Relaxed structures: Pnma PrScO3(001) on P42/mnm SnO2(100)

1 cell of PrScO3(001) on 3 of SnO2(100), with [100] along [01-1]; the film is strained by +1.2% and −3.2% in the plane and +1.0% along its normal. The learned potential PET-MAD placed the film on the substrate, for up to three pairs of terminations. DFT then relaxed up to 6 Å on each side of the interface, with the rest of the substrate held and the rest of the film rigid, and the same atoms of each slab alone.

The interface (90 O, 14 Pr, 14 Sc and 24 Sn atoms), relaxed in r2SCAN+rVV10:
142
Lattice="3.2048 4.7519 0 -6.4097 4.7519 0 0 0 51.84" pbc="T T F"
O -0.001 1.725 6.735
O -3.206 6.477 6.735
O -0.001 6.477 6.735
Sn -1.603 2.321 7.769
Sn -4.808 7.073 7.769
Sn -1.603 7.073 7.769
O -3.205 3.425 8.628
O 0 3.425 8.628
O -3.205 8.177 8.628
O -4.809 5.725 9.286
O -1.604 5.725 9.286
O 1.601 5.725 9.286
Sn -0.001 0.005 10.171
Sn -3.206 4.757 10.171
Sn -0.001 4.757 10.171
O -4.809 3.822 11.078
O -1.604 3.822 11.078
O 1.601 3.822 11.078
O 0 1.451 11.63
O -3.205 6.203 11.63
O 0 6.203 11.63
Sn -1.602 2.376 12.543
Sn 1.602 2.376 12.543
Sn -1.602 7.128 12.543
O -3.205 3.299 13.466
O 0 3.3 13.466
O -3.205 8.052 13.466
O -4.807 5.676 13.995
O -1.602 5.676 13.995
O 1.602 5.676 13.995
Sn 0 0 14.919
Sn -3.205 4.752 14.919
Sn 0 4.752 14.919
O -4.807 3.828 15.842
O -1.602 3.828 15.842
O 1.602 3.828 15.842
O 0 1.452 16.371
O -3.205 6.204 16.371
O 0 6.204 16.371
Sn -1.602 2.376 17.294
Sn 1.602 2.376 17.294
Sn -1.602 7.128 17.294
O -3.205 3.299 18.218
O 0 3.3 18.218
O -3.205 8.052 18.218
O -4.807 5.676 18.747
O -1.602 5.676 18.747
O 1.602 5.676 18.747
Sn 0 0 19.671
Sn -3.205 4.752 19.671
Sn 0 4.752 19.671
O -4.799 3.824 20.591
O -1.609 3.83 20.577
O 1.601 3.84 20.597
O 0.022 1.47 21.097
O -3.208 6.195 21.126
O -0.02 6.191 21.143
Sn -1.599 2.374 21.996
Sn -4.796 7.128 22.058
Sn -1.619 7.13 22.057
O -0.022 3.317 22.915
O -3.195 8.08 22.933
O -3.194 3.26 23.006
O 1.664 5.707 23.431
O -4.806 5.67 23.525
O -1.662 5.665 23.524
Sn 0.024 4.785 24.311
Sn -0.004 0.025 24.43
Sn -3.227 4.683 24.467
O 1.59 3.761 25.132
O -4.888 3.695 25.357
O -1.49 3.985 25.585
O 0.227 6.149 25.752
O -3.531 5.932 26.099
O 0.025 1.148 26.314
Sc -1.679 2.254 26.932
Sc -4.785 4.672 27.183
Pr -1.546 6.147 27.159
Pr 1.458 3.171 27.286
O -3.317 3.333 27.762
O 1.074 5.376 28.343
O -2.859 8.2 28.289
O -0.591 3.012 28.674
O -4.54 5.899 28.813
O -1.729 5.66 29.477
Pr -0.217 0.891 29.897
Sc -0.006 4.638 29.937
Pr -3.044 3.656 30.044
Sc -3.212 7.019 30.022
O 1.699 3.604 30.539
O 0.609 6.293 31.107
O -1.918 8.178 31.127
O -0.983 3.89 31.666
O -3.522 5.813 31.666
O 0.1 1.226 32.225
Pr -1.454 6.021 32.744
Sc -1.621 2.249 32.8
Sc -4.826 4.627 32.798
Pr 1.418 3.229 32.856
O -3.338 3.278 33.372
O 0.945 5.358 33.932
O -2.922 8.184 33.933
O -0.659 2.983 34.499
O -4.527 5.814 34.494
O -1.736 5.654 35.056
Pr -0.187 0.853 35.575
Sc -0.019 4.624 35.63
Sc -3.223 7.001 35.631
Pr -3.055 3.645 35.686
O 1.703 3.6 36.203
O 0.617 6.266 36.764
O -1.924 8.196 36.761
O -0.983 3.89 37.329
O -3.522 5.813 37.328
O 0.1 1.226 37.888
Pr -1.454 6.021 38.407
Sc -1.621 2.249 38.462
Pr 1.418 3.229 38.518
Sc -4.826 4.627 38.46
O -3.338 3.278 39.034
O 0.945 5.358 39.595
O -2.922 8.184 39.595
O -4.544 5.85 40.132
O -0.622 2.961 40.153
O -1.744 5.655 40.744
Pr -0.143 0.889 41.316
Pr -3.09 3.638 41.341
Sc -0.044 4.625 41.308
Sc -3.238 6.981 41.31
O 1.705 3.638 41.874
O 0.676 6.288 42.382
O -1.983 8.256 42.388
O -3.688 5.764 42.942
O -1.002 3.809 42.971
O 0.059 1.228 44.012
Sc -1.844 2.116 44.141
Sc -4.922 4.383 44.141
Pr 1.428 3.339 44.169
Pr -1.766 5.67 44.371
O -3.086 3.692 44.768
O 0.472 5.295 45.034
O -2.881 7.741 45.019

The strained slab of Pnma PrScO3(001) alone (42 O, 14 Pr and 14 Sc atoms), relaxed in r2SCAN+rVV10:
70
Lattice="3.2048 4.7519 0 -6.4097 4.7519 0 0 0 32" pbc="T T F"
O -0.476 4.135 6.65
O -3.53 6.445 6.659
O -0.122 0.97 6.871
Pr 1.787 3.777 7.264
Sc -1.354 2.555 7.523
Sc -4.689 5.045 7.516
Pr -1.404 6.118 7.511
O -3.272 3.426 7.687
O 1.005 5.609 8.687
O -2.726 8.418 8.724
O -0.678 3.104 9.288
O -4.452 5.917 9.269
O -1.72 5.763 9.751
Pr -0.143 0.989 10.296
Pr -3.06 3.785 10.338
Sc 0.032 4.775 10.34
Sc -3.189 7.178 10.339
O 1.738 3.765 10.909
O 0.59 6.454 11.483
O -1.876 8.297 11.508
O -0.96 4.048 12.036
O -3.499 5.971 12.035
O 0.123 1.384 12.595
Pr -1.431 6.18 13.114
Sc -1.598 2.408 13.169
Pr 1.441 3.387 13.225
Sc -4.803 4.785 13.167
O -3.315 3.436 13.741
O 0.969 5.516 14.302
O -2.898 8.342 14.302
O -0.636 3.142 14.868
O -4.504 5.972 14.863
O -1.713 5.812 15.426
Pr -0.164 1.011 15.944
Sc 0.005 4.782 16
Sc -3.2 7.16 16
Pr -3.032 3.803 16.055
O 1.726 3.759 16.573
O 0.641 6.424 17.134
O -1.9 8.354 17.131
O -0.96 4.048 17.698
O -3.499 5.971 17.698
O 0.123 1.384 18.257
Sc -1.598 2.408 18.832
Sc -4.803 4.785 18.83
Pr -1.431 6.18 18.776
Pr 1.441 3.387 18.888
O -3.315 3.436 19.404
O 0.969 5.516 19.964
O -2.898 8.342 19.965
O -0.598 3.119 20.522
O -4.521 6.008 20.501
O -1.72 5.813 21.114
Pr -0.12 1.047 21.685
Pr -3.067 3.796 21.711
Sc -0.021 4.784 21.678
Sc -3.215 7.139 21.68
O 1.729 3.796 22.243
O 0.699 6.447 22.751
O -1.959 8.414 22.758
O -0.979 3.967 23.34
O -3.664 5.923 23.312
O 0.082 1.386 24.381
Sc -1.821 2.275 24.511
Pr 1.451 3.497 24.539
Sc -4.899 4.542 24.511
Pr -1.743 5.828 24.741
O -3.062 3.85 25.137
O 0.495 5.454 25.404
O -2.858 7.899 25.389
